Relaxed structures from a DFT study of the gas-phase oxidative addition Ru(cymene) + SiH2Cl2 → Ru(SiH2Cl)(cymene)Cl; cymene: p-cymene

They can include metastable forms and fragments. Learned potentials proposed many of the starting structures.

A free molecule (10 C, 2 Cl, 16 H, 1 Ru and 1 Si atoms, singlet), relaxed in ωB97X-D3(BJ):
30
pbc="F F F"
Ru 1.028 0.294 -0.729
C 3.479 -1 1.005
H 3.855 -0.029 1.356
H 4.032 -1.279 0.096
H 3.693 -1.754 1.78
C 1.999 -0.939 0.737
C 1.386 -1.899 -0.149
H 2.012 -2.65 -0.637
C 0.053 -1.762 -0.512
H -0.372 -2.4 -1.291
C -0.719 -0.646 -0.022
C -2.136 -0.434 -0.524
H -2.199 -0.949 -1.498
C -2.482 1.038 -0.757
H -2.446 1.623 0.176
H -1.791 1.497 -1.478
H -3.504 1.122 -1.156
C -3.118 -1.109 0.444
H -4.148 -1.04 0.061
H -2.877 -2.174 0.587
H -3.09 -0.62 1.432
C -0.173 0.161 1.025
H -0.751 0.987 1.441
C 1.179 0.006 1.413
H 1.624 0.718 2.11
Cl 1.055 0.629 -2.989
Si 1.1 2.644 -0.663
H 0.046 3.343 -1.441
H 2.417 3.19 -1.094
Cl 0.851 3.433 1.28

The reactants' complex (10 C, 2 Cl, 16 H, 1 Ru and 1 Si atoms, triplet), relaxed in ωB97X-D3(BJ):
30
pbc="F F F"
Ru -1.28 -0.256 2.09
C -0.613 -3.509 1.106
H -0.126 -3.808 2.045
H -1.663 -3.837 1.142
H -0.115 -4.046 0.282
C -0.519 -2.019 0.897
C 0.59 -1.275 1.407
H 1.361 -1.79 1.986
C 0.7 0.13 1.171
H 1.559 0.678 1.568
C -0.289 0.83 0.412
C -0.101 2.304 0.099
H 0.578 2.705 0.872
C -1.402 3.108 0.165
H -1.197 4.184 0.046
H -2.1 2.817 -0.636
H -1.91 2.955 1.13
C 0.587 2.467 -1.265
H 1.559 1.949 -1.285
H 0.767 3.53 -1.496
H -0.039 2.045 -2.069
C -1.398 0.084 -0.098
H -2.17 0.586 -0.685
C -1.512 -1.319 0.145
H -2.367 -1.868 -0.257
Cl 2.508 -3.158 -1.104
Si 2.139 -1.223 -1.659
H 2.889 -0.332 -0.761
H 0.691 -0.995 -1.696
Cl 2.871 -0.939 -3.551

The reactants' complex (10 C, 2 Cl, 16 H, 1 Ru and 1 Si atoms, triplet), relaxed in ωB97X-V:
30
pbc="F F F"
Ru -1.27 -0.273 2.073
C -0.615 -3.507 1.125
H -0.13 -3.805 2.068
H -1.665 -3.84 1.157
H -0.112 -4.046 0.303
C -0.524 -2.015 0.915
C 0.585 -1.267 1.426
H 1.357 -1.779 2.01
C 0.692 0.139 1.187
H 1.547 0.693 1.591
C -0.3 0.838 0.427
C -0.116 2.316 0.116
H 0.546 2.722 0.904
C -1.421 3.116 0.153
H -1.216 4.193 0.034
H -2.103 2.823 -0.664
H -1.951 2.968 1.109
C 0.6 2.484 -1.233
H 1.577 1.971 -1.234
H 0.779 3.549 -1.459
H -0.007 2.06 -2.052
C -1.406 0.087 -0.088
H -2.182 0.586 -0.675
C -1.515 -1.318 0.155
H -2.37 -1.871 -0.249
Cl 2.516 -3.198 -1.169
Si 2.167 -1.26 -1.728
H 2.915 -0.372 -0.82
H 0.716 -1.019 -1.764
Cl 2.906 -0.973 -3.617
